Relaxed structures: amorphous SiO2/HfO2 with an oxide layer of 75% Nb and 25% In

Each slab has the added oxide between SiO2 below and HfO2 above. Learned potentials melted, quenched and relaxed it. DFT then relaxed only its middle, for up to 12 steps.

A slab (Hf24In2Nb6O114Si24), relaxed in r2SCAN:
170
Lattice="10.5 0 0 0 10.5 0 0 0 29" pbc="T T F"
O 4.544 0.043 5.135
O 7.251 0.693 5.051
O 0.292 7.362 5.082
O 1.915 9.595 5.207
O 9.718 9.804 5.167
O 3.735 7.748 5.276
O 5.562 2.706 5.525
O 0.119 4.393 5.5
Si 5.759 1.071 5.688
Si 0.486 8.895 5.652
Si 3.477 9.357 5.657
Si 8.717 0.44 5.783
O 9.642 1.796 5.782
O 4.323 5.068 5.782
Si 0.344 5.976 5.979
Si 3.5 6.407 6.238
Si 5.507 4.121 6.397
Si 10.071 3.192 6.494
O 6.832 5.11 6.529
O 1.92 6.02 6.456
O 9.479 6.137 6.908
O 5.866 0.78 7.285
O 8.721 3.647 7.259
O 0.529 8.757 7.286
O 3.595 9.379 7.286
O 8.28 10.356 7.255
Si 8.234 5.179 7.396
O 0.654 3.058 7.71
O 4.152 6.838 7.665
O 6.113 8.684 7.671
O 5.189 3.599 7.905
Si 6.819 10.139 7.938
Si 4.563 8.34 8.09
O 0.574 0.648 8.282
O 2.913 2.223 8.621
Si 1.307 2.024 8.718
Si 0.458 9.596 8.658
O 7.775 5.633 8.868
Si 4.127 3.228 9.078
O 7.03 10.306 9.534
O 3.514 4.605 9.688
O 4.487 8.508 9.68
O 1.646 9.132 9.715
O 9.818 9.38 9.845
O 9.048 3.698 9.981
O 0.767 2.306 10.217
O 4.848 2.53 10.333
Si 8.332 5.106 10.28
O 1.45 5.809 10.596
Si 9.764 2.524 10.81
O 9.38 6.208 10.814
O 8.809 1.253 10.873
Si 7.567 0.206 11.021
Si 2.915 5.262 11.019
Si 0.554 9.224 10.951
O 7.184 4.935 11.382
Si 0.283 6.372 11.549
O 3.498 0.632 11.628
Si 4.817 1.61 11.646
In 4.96 8.105 11.563
O 6.298 0.988 11.699
O 3.803 6.367 11.803
O 0.485 7.934 11.894
O 0.909 10.481 11.883
O 7.883 9.558 12.089
O 10.081 3.134 12.272
O 2.707 4.249 12.305
O 6.62 7.222 12.595
Si 2.258 0.424 12.678
Si 6.945 5.646 12.834
O 0.334 5.649 13.004
O 4.736 2.301 13.122
O 5.317 9.336 13.149
O 5.57 4.939 13.334
O 1.857 1.842 13.379
Nb 1.036 3.53 13.381
O 2.598 9.767 13.743
O 8.175 5.499 13.85
Nb 3.835 5.429 13.926
Nb 7.039 8.96 13.898
O 3.656 7.18 14.297
O 8.759 8.165 14.301
O 7.146 0.246 14.614
Nb 5.767 1.555 14.578
Hf 9.74 6.539 14.566
O 2.13 4.755 14.691
O 10.482 3.417 14.887
O 0.999 7.795 15.148
Nb 2.574 8.641 15.311
O 6.464 3.069 15.463
O 6.328 8.08 15.543
O 4.595 1.04 15.749
O 4.537 4.931 15.675
O 2.43 2.691 16.409
Hf 1.086 4.11 16.409
O 9.988 5.82 16.405
Si 5.747 4.16 16.454
O 2.455 10.04 16.486
O 3.608 7.653 16.918
O 6.796 5.279 16.977
Hf 6.107 7.145 17.256
Hf 2.752 1.247 17.635
O 5.154 3.303 17.715
O 0.286 3.082 17.922
O 1.461 5.38 18.049
O 8.055 7.559 17.957
O 8.07 0.113 18.172
O 8.048 2.749 18.161
O 1.086 7.907 18.171
O 0.9 0.48 18.264
O 4.545 0.501 18.282
Hf 9.892 6.761 18.273
In 6.354 1.495 18.397
O 4.534 5.854 18.354
Nb 2.85 6.775 18.443
Hf 9.635 1.512 18.659
O 5.913 8.359 18.913
O 2.786 2.88 19.245
Hf 7.895 9.145 19.494
Hf 4.614 4.158 19.602
Hf 0.969 9.426 19.628
Hf 1.099 3.931 19.654
O 9.691 5.37 19.74
O 3.03 8.093 19.747
Hf 4.515 9.599 19.723
Hf 7.903 3.997 19.755
O 9.711 8.198 19.76
O 6.181 2.848 20.026
O 2.699 0.065 20.125
O 6.38 5.341 20.118
O 2.757 5.353 20.146
O 6.324 0.013 20.193
O 9.763 0.112 20.162
O 9.777 2.827 20.17
O 1.024 4.193 21.781
O 4.523 4.191 21.779
O 8.021 4.193 21.782
O 1.025 9.443 21.778
O 4.522 9.44 21.78
O 8.021 9.443 21.777
O 1.024 1.47 21.974
O 4.522 1.467 21.974
O 8.022 1.469 21.973
O 1.022 6.718 21.972
O 4.522 6.715 21.974
O 8.022 6.718 21.973
Hf 2.772 0.352 22.265
Hf 6.272 0.352 22.264
Hf 9.772 0.355 22.261
Hf 2.771 5.602 22.262
Hf 6.271 5.602 22.265
Hf 9.771 5.603 22.265
Hf 1.024 2.938 23.365
Hf 4.523 2.937 23.363
Hf 8.023 2.938 23.364
Hf 1.024 8.188 23.361
Hf 4.523 8.186 23.363
Hf 8.023 8.188 23.361
O 2.773 4.229 23.736
O 6.27 4.229 23.737
O 9.772 4.231 23.738
O 2.772 9.479 23.737
O 6.273 9.479 23.736
O 9.772 9.481 23.73
O 2.773 1.788 23.791
O 6.273 1.788 23.79
O 9.773 1.79 23.789
O 2.771 7.038 23.787
O 6.273 7.038 23.79
O 9.773 7.041 23.789

A slab (Hf24In2Nb6O114Si24), relaxed in r2SCAN:
170
Lattice="10.5 0 0 0 10.5 0 0 0 30" pbc="T T F"
O 6.674 5.241 5.445
O 9.338 4.465 5.585
O 5.724 2.921 5.689
O 8.583 6.984 5.674
O 5.652 0.36 5.818
O 3.814 4.537 5.9
O 0.122 8.522 5.916
O 7.84 9.416 5.912
O 0.932 2.723 5.961
Si 5.435 4.437 6.143
Si 8.158 5.497 6.074
O 5.369 8.294 6.065
O 1.144 0.239 6.159
O 3.397 1.702 6.252
O 3.029 6.829 6.281
Si 9.041 8.372 6.33
Si 5.002 1.686 6.435
Si 0.051 3.935 6.539
Si 6.322 9.556 6.478
Si 1.845 1.586 6.661
O 1.177 5.092 6.761
O 2.973 9.179 6.806
Si 1.333 9.261 6.763
Si 2.759 5.348 6.862
Si 4.019 7.942 6.896
O 5.596 4.886 7.705
O 8.157 5.403 7.702
O 9.838 3.473 7.934
O 5.412 1.902 7.98
O 8.956 8.503 7.952
O 6.14 9.698 8.096
O 1.737 1.59 8.281
O 4.577 7.365 8.333
O 0.969 8.95 8.32
O 3.217 5.222 8.445
Si 8.679 4.283 8.752
Si 4.744 5.787 8.758
O 9.903 0.354 9.014
Si 9.995 9.21 8.965
O 7.448 3.324 9.21
Si 6.167 2.323 9.342
Si 0.743 1.203 9.502
Si 5.81 10.03 9.65
O 4.218 10.287 9.879
O 6.62 0.906 10.015
O 9.405 5.067 9.95
O 4.964 2.972 10.199
O 5.379 5.668 10.207
O 0.261 2.466 10.383
O 9.667 8.625 10.408
O 1.73 0.394 10.512
O 6.205 8.842 10.689
O 0.99 6.577 11.017
Si 3.213 0.129 11.111
Si 10.196 5.595 11.246
O 2.514 3.482 11.342
Si 4.051 2.999 11.531
Si 0.99 3.035 11.722
Si 5.018 5.763 11.788
O 3.602 6.521 11.886
Si 9.381 8.152 11.919
O 3.853 1.408 11.951
O 9.16 6.546 12.04
O 2.97 9.309 12.031
O 0.162 4.35 12.154
Nb 2.117 7.599 12.242
Si 6.471 8.395 12.227
O 4.815 4.232 12.367
O 6.111 6.798 12.428
O 8.025 8.733 12.537
O 0.153 8.623 12.79
O 0.912 1.962 12.927
O 5.73 9.315 13.321
O 1.928 7.213 13.947
O 2.735 2.995 14.662
Nb 1.338 1.706 14.785
In 0.315 8.426 14.873
Si 5.686 9.462 14.941
O 1.416 10.361 14.907
O 5.112 0.396 15.371
O 4.683 8.296 15.433
O 10.371 2.421 15.665
O 7.138 9.237 15.71
O 8.065 4.074 15.942
O 1.187 5.043 15.935
O 9.665 6.904 15.976
Nb 2.849 4.325 16.105
O 3.706 5.962 16.074
O 4.856 3.059 16.411
In 7.701 7.306 16.397
O 9.935 9.624 16.399
O 6.319 5.874 16.515
O 1.531 8.06 16.572
O 2.238 1.432 16.752
O 7.864 1.578 16.753
Nb 3.605 7.775 16.929
Hf 4.263 1.068 16.982
Nb 9.052 3.046 16.989
Nb 6.21 4.172 17.177
O 3.323 9.707 17.318
Hf 1.247 10.169 17.35
Hf 0.499 6.324 17.416
Hf 8.356 10.275 17.397
O 2.667 3.969 17.877
O 10.195 0.942 18.089
O 10.111 4.403 18.113
O 4.94 7.633 18.155
O 7.982 8.298 18.178
O 7.518 3.638 18.45
O 5.405 0.733 18.544
O 2.375 6.916 18.464
O 5.08 4.389 18.683
O 10.309 7.247 19.054
O 8.134 0.322 19.334
O 1.129 9.631 19.325
Hf 3.02 4.102 19.853
O 1.495 2.874 20.031
Hf 8.41 7.493 20.031
Hf 10.087 0.459 20.09
O 6.771 6.144 20.103
Hf 10.439 4.088 20.209
Hf 5.179 7.48 20.163
Hf 1.654 7.614 20.189
Hf 6.337 0.494 20.264
Hf 6.13 4.032 20.393
O 1.486 5.512 20.406
O 6.576 8.904 20.438
O 4.261 2.727 20.609
O 3.511 8.623 20.557
O 9.511 2.302 20.703
O 4.181 5.687 20.731
O 6.884 2.293 20.764
O 9.195 5.689 20.759
O 9.358 9.162 20.778
O 0.103 0.488 22.334
O 5.351 0.479 22.33
O 0.097 3.996 22.331
O 5.345 3.982 22.325
O 0.105 7.502 22.341
O 5.353 7.478 22.332
O 2.822 0.486 22.526
O 8.072 0.486 22.53
O 2.816 3.985 22.517
O 8.069 3.992 22.524
O 2.823 7.488 22.529
O 8.075 7.49 22.537
Hf 3.933 2.236 22.806
Hf 9.182 2.241 22.811
Hf 3.936 5.735 22.808
Hf 9.187 5.74 22.82
Hf 3.938 9.236 22.813
Hf 9.191 9.241 22.825
Hf 1.349 0.489 23.919
Hf 6.598 0.484 23.918
Hf 1.348 3.989 23.914
Hf 6.594 3.985 23.913
Hf 1.354 7.49 23.924
Hf 6.599 7.483 23.921
O 0.048 2.248 24.285
O 2.492 2.24 24.336
O 5.297 2.236 24.283
O 7.739 2.237 24.336
O 0.056 5.745 24.294
O 2.498 5.735 24.335
O 5.301 5.728 24.286
O 7.744 5.733 24.345
O 0.054 9.248 24.305
O 2.498 9.241 24.341
O 5.302 9.232 24.291
O 7.744 9.237 24.347

A slab (Hf24In2Nb6O114Si24), relaxed in r2SCAN:
170
Lattice="10.5 0 0 0 10.5 0 0 0 30" pbc="T T F"
O 9.456 5.36 5.444
O 4.896 7.964 5.439
O 6.75 5.894 5.465
O 4.37 0.25 5.74
O 0.571 7.324 5.74
O 1.628 4.806 5.826
O 2.514 9.02 5.841
O 4.18 5.397 5.897
Si 5.356 6.507 6.058
O 6.089 2.103 6.206
O 3.513 2.834 6.185
Si 0.357 5.767 6.179
Si 4.083 9.208 6.164
O 0.042 10.028 6.194
Si 8.049 5.33 6.27
Si 1.043 8.726 6.4
Si 3.06 4.377 6.498
Si 4.574 1.642 6.558
O 7.927 3.803 6.779
O 8.487 1.21 6.975
Si 7.349 2.369 7.187
Si 9.803 0.37 7.398
O 8.207 6.273 7.591
O 5.62 6.753 7.641
O 4.476 9.098 7.744
O 0.142 5.611 7.8
O 1.114 8.47 7.992
O 0.369 1.413 8.102
O 2.906 4.525 8.122
O 4.504 1.344 8.162
O 9.441 9.755 8.526
Si 4.758 7.742 8.578
O 6.78 2.412 8.723
Si 9.351 6.058 8.705
O 3.315 7.041 8.745
Si 0.017 8.71 9.15
Si 5.585 1.505 9.328
Si 3.273 5.498 9.323
O 9.756 7.385 9.577
O 6.222 0.075 9.697
Si 0.458 0.952 9.741
O 4.717 4.995 9.906
O 9.002 5.037 9.91
O 5.592 8.051 9.937
O 0.692 9.835 10.136
O 9.594 1.48 10.487
O 1.706 1.63 10.524
O 4.866 2.121 10.612
O 2.251 5.538 10.59
Si 5.661 9.474 10.727
O 4.119 9.834 11.111
Si 8.441 5.007 11.439
Si 5.297 5.146 11.424
O 6.872 5.424 11.36
O 2.287 7.951 11.707
Si 2.71 6.404 11.897
Si 9.349 1.999 12.015
O 8.737 3.51 12.002
O 6.631 9.551 12.019
O 4.338 6.305 12.051
Si 1.797 1.461 12.152
Si 4.683 2.355 12.199
Si 3.092 9.262 12.232
O 5.146 3.877 12.408
O 9.008 6.124 12.507
O 3.112 2.283 12.624
O 2.051 10.424 12.627
O 0.339 1.95 12.724
O 8.279 1.037 12.79
O 5.629 1.32 13.004
Si 6.872 0.26 13.117
O 2.025 5.797 13.221
O 4.034 8.729 13.437
O 6.414 7.185 14.056
Nb 8.183 6.725 14.171
O 6.813 10.037 14.555
Nb 2.478 5.257 14.979
Nb 4.946 8.184 15.02
O 4.02 4.263 15.082
O 8.188 5.155 15.175
O 8.839 8.077 15.163
O 1.084 4.082 15.433
O 3.985 6.763 15.544
O 3.957 9.676 15.778
O 1.544 6.368 16.252
In 7.672 9.584 16.398
O 6.032 8.26 16.74
O 6.63 3.202 16.914
In 4.822 4.684 16.937
O 3.289 1.688 17.044
Nb 8.02 4.395 16.962
O 9.646 3.388 17.067
Nb 4.393 0.218 17.248
O 6.198 0.529 17.186
Nb 0.692 4.88 17.184
O 2.699 4.381 17.508
O 6.588 5.742 17.489
O 9.598 5.92 17.546
O 8.343 8.951 18.267
O 3.978 9.328 18.597
Hf 6.325 7.518 18.684
Hf 2.755 2.678 18.788
O 4.77 3.758 18.808
O 0.845 3.762 18.869
O 4.471 6.59 18.942
O 1.064 8.869 18.926
O 8.104 1.234 19.01
O 1.042 1.31 19.021
O 8.044 3.814 18.981
O 1.167 6.321 18.953
Hf 9.862 7.587 19.121
O 4.543 1.312 19.152
Hf 6.35 2.42 19.27
Hf 9.78 2.437 19.343
Hf 2.731 7.72 19.342
O 8.007 6.726 19.386
O 6.25 9.109 20.075
Hf 8.006 10.202 20.356
Hf 1.052 10.316 20.448
O 2.829 3.861 20.507
Hf 4.583 5.056 20.483
Hf 4.46 10.309 20.522
Hf 1.067 4.993 20.555
Hf 7.997 5.097 20.578
O 9.671 9.078 20.557
O 6.298 3.787 20.768
O 9.788 3.831 20.806
O 2.814 9.023 20.833
O 6.326 1.053 20.925
O 9.805 1.086 20.93
O 9.914 6.375 20.895
O 2.768 1.034 20.955
O 6.196 6.312 20.954
O 2.795 6.362 20.955
O 1.038 5.183 22.61
O 4.545 5.184 22.612
O 8.039 5.18 22.613
O 1.038 10.433 22.61
O 4.548 10.433 22.611
O 8.039 10.431 22.614
O 1.037 2.456 22.802
O 4.54 2.458 22.804
O 8.037 2.456 22.81
O 1.04 7.708 22.802
O 4.542 7.708 22.805
O 8.04 7.707 22.808
Hf 2.79 1.344 23.093
Hf 6.289 1.34 23.099
Hf 9.787 1.341 23.096
Hf 2.79 6.594 23.094
Hf 6.291 6.591 23.098
Hf 9.789 6.592 23.095
Hf 1.039 3.928 24.192
Hf 4.54 3.927 24.194
Hf 8.038 3.927 24.197
Hf 1.041 9.178 24.192
Hf 4.543 9.178 24.194
Hf 8.042 9.176 24.197
O 2.788 2.78 24.618
O 6.287 2.777 24.624
O 9.79 2.779 24.621
O 2.788 5.22 24.563
O 6.289 5.218 24.571
O 9.788 5.22 24.568
O 2.79 8.03 24.619
O 6.291 8.026 24.623
O 9.793 8.029 24.62
O 2.791 10.47 24.562
O 6.29 10.467 24.573
O 9.79 10.469 24.569

A slab (Hf24In2Nb6O114Si24), relaxed in r2SCAN:
170
Lattice="10.5 0 0 0 10.5 0 0 0 30" pbc="T T F"
O 3.771 7.743 5.433
O 9.585 5.311 5.536
O 9.933 0.17 5.711
O 9.465 2.635 5.659
O 1.26 6.575 5.71
O 5.697 9.625 5.713
O 1.648 9.165 5.811
O 7.476 1.032 6.074
Si 2.315 7.725 6.129
O 9.752 8.157 6.089
O 6.062 6.858 6.204
Si 5.131 8.196 6.22
Si 10.224 6.617 6.274
Si 9.016 1.282 6.427
O 4.958 1.707 6.41
Si 0.182 9.459 6.427
Si 6.038 0.501 6.536
Si 9.757 3.975 6.464
O 5.662 4.224 6.778
O 0.708 3.971 7.182
Si 4.71 3.021 7.348
O 3.136 3.356 7.376
Si 5.891 5.716 7.378
O 8.655 4.036 7.653
O 2.402 7.455 7.739
O 9.818 6.382 7.846
O 4.741 8.423 7.791
O 9.345 1.273 8.048
O 0.458 9.829 8.003
O 6.136 0.165 8.096
Si 1.774 3.389 8.247
O 4.539 5.926 8.27
O 7.151 5.95 8.367
Si 8.667 5.42 8.487
Si 3.788 7.325 8.546
O 1.317 1.88 8.678
Si 0.189 0.711 8.836
O 5.104 2.772 8.892
Si 6.488 10.325 9.597
O 1.78 4.238 9.657
O 8.991 5.118 10.001
O 7.593 9.227 10.042
O 5.06 9.76 10.05
O 3.671 7.649 10.161
O 10.223 0.233 10.282
O 6.747 1.235 10.347
Si 5.535 2.325 10.391
O 4.243 1.607 11.062
Si 4.632 8.621 11.075
O 2.035 0.135 11.25
Si 1.237 4.265 11.203
O 0.163 3.037 11.447
O 6.127 3.479 11.369
Si 9.262 5.782 11.437
O 8.634 7.276 11.471
Si 7.495 8.416 11.476
O 0.397 5.624 11.591
O 5.956 7.819 11.579
Si 0.504 10.303 11.612
Si 3.398 0.594 11.989
O 2.465 3.97 12.252
O 4.099 9.619 12.302
O 0.13 8.94 12.358
O 8.428 4.906 12.487
O 7.682 9.445 12.719
O 10.411 0.799 12.774
Si 10.266 2.416 12.897
Nb 7.037 3.686 13.053
O 3.022 1.501 13.276
O 8.782 2.587 13.43
Si 2.449 3.004 13.592
O 5.952 5.094 13.716
O 6.374 2.038 13.835
O 0.868 2.89 13.977
Nb 9.754 9.527 14.077
In 6.429 10.441 14.073
O 8.451 0.377 14.867
O 3.227 3.58 14.87
O 7.705 3.985 15.116
O 8.823 8.195 15.05
O 0.612 9.838 15.057
O 4.902 9.761 15.153
Nb 8.16 2.179 15.608
Nb 6.301 5.441 15.576
O 5.208 6.882 15.828
O 5.432 4.061 16.459
O 9.569 2.707 16.627
O 0.65 5.777 16.612
O 7.766 6.274 16.554
Nb 3.695 3.21 16.698
Hf 4.702 8.648 16.703
O 6.891 1.519 16.778
O 3.126 1.501 16.933
O 6.756 8.882 16.908
O 2.785 7.526 16.995
Nb 8.494 8.211 16.98
O 10.47 8.211 17.104
Si 1.178 7.175 17.246
In 9.66 4.72 17.443
O 2.726 4.36 17.716
O 8.802 9.755 18.337
O 4.709 10.086 18.358
O 7.896 4.45 18.496
O 4.834 2.258 18.638
O 5.011 7.461 18.65
O 8.329 7.26 18.745
O 1.398 9.99 18.722
Hf 6.504 0.967 18.753
O 1.3 2.022 18.818
O 5.022 4.99 18.862
Hf 3.331 6.148 18.916
O 1.383 6.967 18.896
Hf 3.017 0.803 18.96
O 8.398 1.754 18.963
Hf 10.19 0.715 19.082
Hf 6.727 5.991 19.206
O 10.232 4.357 19.531
O 6.691 9.897 20.08
Hf 1.351 3.427 20.241
Hf 8.392 3.368 20.191
Hf 8.5 8.664 20.234
Hf 4.927 8.814 20.216
Hf 4.874 3.523 20.269
O 2.983 4.664 20.314
Hf 1.345 8.591 20.252
O 3.207 9.868 20.451
O 3.175 2.103 20.646
O 6.52 2.115 20.574
O 3.236 7.352 20.625
O 10.134 9.947 20.577
O 6.729 4.644 20.683
O 6.667 7.406 20.727
O 10.147 2.131 20.757
O 10.131 7.47 20.769
O 4.899 3.28 22.345
O 8.397 3.281 22.348
O 1.393 3.281 22.351
O 1.398 8.531 22.361
O 4.9 8.532 22.361
O 8.402 8.534 22.363
O 1.397 0.754 22.549
O 4.898 0.752 22.548
O 1.399 6.005 22.549
O 4.899 6.006 22.544
O 8.399 6.008 22.55
O 8.398 0.753 22.556
Hf 3.148 1.87 22.831
Hf 6.648 1.868 22.833
Hf 10.147 1.871 22.837
Hf 3.15 7.123 22.842
Hf 6.649 7.123 22.841
Hf 10.149 7.124 22.843
Hf 1.398 4.534 23.935
Hf 4.898 4.533 23.93
Hf 8.396 4.532 23.933
Hf 1.398 9.788 23.944
Hf 4.897 9.787 23.945
Hf 8.398 9.785 23.948
O 3.149 3.241 24.301
O 6.647 3.239 24.302
O 10.144 3.241 24.308
O 3.148 8.493 24.315
O 6.649 8.491 24.317
O 10.151 8.493 24.319
O 3.148 0.437 24.366
O 6.645 0.434 24.369
O 10.149 0.436 24.37
O 3.15 5.681 24.363
O 6.646 5.68 24.363
O 10.148 5.681 24.363

A slab (Hf24In2Nb6O114Si24), relaxed in r2SCAN:
170
Lattice="10.5 0 0 0 10.5 0 0 0 30" pbc="T T F"
O 0.125 0.099 5.356
O 0.422 7.996 5.414
O 2.744 9.601 5.563
O 8.546 9.056 5.66
O 8.246 1.367 5.781
Si 1.164 9.407 5.822
O 8.871 6.288 5.923
O 7.656 3.997 5.965
Si 9.131 0.048 6.063
Si 9.46 7.758 6.144
O 4.395 0.877 6.513
O 6.388 6.367 6.5
O 4.925 8.612 6.578
Si 7.702 5.45 6.699
Si 3.871 9.848 6.748
Si 7.792 2.586 6.77
O 3.899 6.18 7.221
O 3.931 3.467 7.324
Si 5.206 7.167 7.261
O 6.352 2.299 7.424
O 1.158 9.436 7.434
Si 4.771 2.083 7.556
O 9.299 10.493 7.693
O 9.624 7.905 7.779
O 8.867 2.793 7.982
Si 3.706 4.853 8.156
Si 10.282 9.322 8.24
O 7.91 5.144 8.305
O 3.472 9.816 8.336
O 5.641 7.363 8.826
O 2.251 5.004 8.855
O 4.45 1.598 9.069
Si 8.786 3.986 9.092
O 4.819 4.989 9.374
O 10.304 4.295 9.516
Si 3.528 0.344 9.57
O 0.112 9.27 9.816
O 1.99 0.535 10.077
Si 1.286 4.629 10.057
Si 5.331 6.383 10.078
O 7.923 3.591 10.398
O 2.127 3.428 10.783
O 4.431 10.345 10.839
Si 0.734 10.333 10.888
O 4.144 6.979 11.032
O 1.118 5.876 11.083
O 6.632 6.239 11.06
O 9.892 0.719 11.223
O 5.846 2.13 11.283
O 7.129 10.408 11.513
Si 5.646 0.573 11.684
Si 7.138 3.022 11.692
Si 8.536 0.529 12.145
O 1.305 9.726 12.313
Si 2.306 3.128 12.372
O 2.213 1.522 12.528
O 8.142 2.065 12.536
Si 6.648 5.812 12.643
Si 3.965 7.128 12.648
O 6.613 4.199 12.657
Si 1.247 5.698 12.685
O 1.062 4.077 12.942
O 3.722 8.662 13.087
O 4.947 0.488 13.162
O 3.6 3.618 13.203
O 2.67 6.289 13.159
O 5.333 6.504 13.305
Nb 3.095 10.472 13.329
O 8.879 10.06 13.367
O 7.971 6.167 13.521
O 0.069 6.462 13.466
In 0.109 10.135 14.286
Si 9.321 6.076 14.405
O 3.241 1.443 14.816
O 2.058 9.913 14.935
O 0.206 1.789 15.072
O 9.627 4.555 15.095
Hf 3.689 3.515 15.192
O 1.752 4.066 15.418
Si 0.321 3.374 15.481
O 9.244 7.119 15.623
O 5.389 2.431 15.655
O 4.666 5.142 15.885
O 8.111 1.249 15.956
O 9.838 9.592 16.279
Nb 2.823 0.716 16.524
O 5.232 7.939 16.505
Nb 6.707 2.058 16.835
O 4.169 10.079 16.956
Hf 9.764 1.053 17.067
O 2.946 2.532 17.134
O 10.371 3.136 17.091
O 7.355 3.709 17.128
Nb 5.541 6.237 17.088
O 7.421 6.399 17.274
O 7.438 9.211 17.283
In 9.07 4.843 17.369
Nb 9.213 8.103 17.35
O 1.243 0.319 17.491
O 10.425 6.438 17.846
Nb 5.749 9.427 17.946
O 5.963 0.897 18.194
O 8.739 1.128 18.696
O 10.428 8.858 18.738
O 5.485 5.149 18.762
O 5.428 7.647 18.866
O 2.966 4.749 18.978
Hf 2.051 2.866 19.114
O 8.259 7.838 19.146
O 3.144 0.995 19.153
O 2.576 8.106 19.2
O 8.276 4.827 19.296
Hf 1.565 6.241 19.312
Hf 1.625 10.013 19.538
O 0.6 4.276 19.591
Hf 6.985 6.342 19.651
O 0.676 1.507 19.758
O 5.313 9.766 19.976
O 5.42 2.857 20.498
Hf 4.397 4.609 20.538
Hf 9.38 1.046 20.613
Hf 4.518 1.112 20.593
Hf 4.174 8.029 20.605
O 0.225 6.588 20.704
Hf 9.509 8.292 20.684
Hf 9.559 4.721 20.755
O 2.935 2.931 20.975
O 2.939 6.318 21.038
O 5.497 6.354 21.044
O 0.297 9.86 21
O 3.046 9.829 21.134
O 8.242 9.894 21.135
O 8.713 2.873 21.154
O 8.272 6.419 21.24
O 4.195 1.124 22.774
O 9.447 1.125 22.786
O 4.195 4.631 22.779
O 9.446 4.628 22.787
O 4.194 8.123 22.776
O 9.448 8.122 22.786
O 1.668 1.124 22.972
O 6.92 1.125 22.976
O 1.666 4.628 22.966
O 6.921 4.626 22.976
O 1.665 8.121 22.972
O 6.919 8.125 22.979
Hf 2.784 2.877 23.254
Hf 8.037 2.875 23.267
Hf 2.786 6.375 23.259
Hf 8.037 6.377 23.27
Hf 2.783 9.873 23.256
Hf 8.035 9.875 23.268
Hf 0.202 1.123 24.367
Hf 5.445 1.124 24.36
Hf 0.203 4.624 24.368
Hf 5.449 4.625 24.364
Hf 0.2 8.122 24.37
Hf 5.445 8.124 24.364
O 4.152 2.876 24.728
O 9.407 2.875 24.741
O 4.151 6.384 24.737
O 9.405 6.381 24.747
O 4.152 9.876 24.729
O 9.408 9.876 24.739
O 1.35 2.877 24.783
O 6.594 2.875 24.788
O 1.349 6.37 24.79
O 6.593 6.373 24.792
O 1.35 9.872 24.789
O 6.594 9.875 24.792
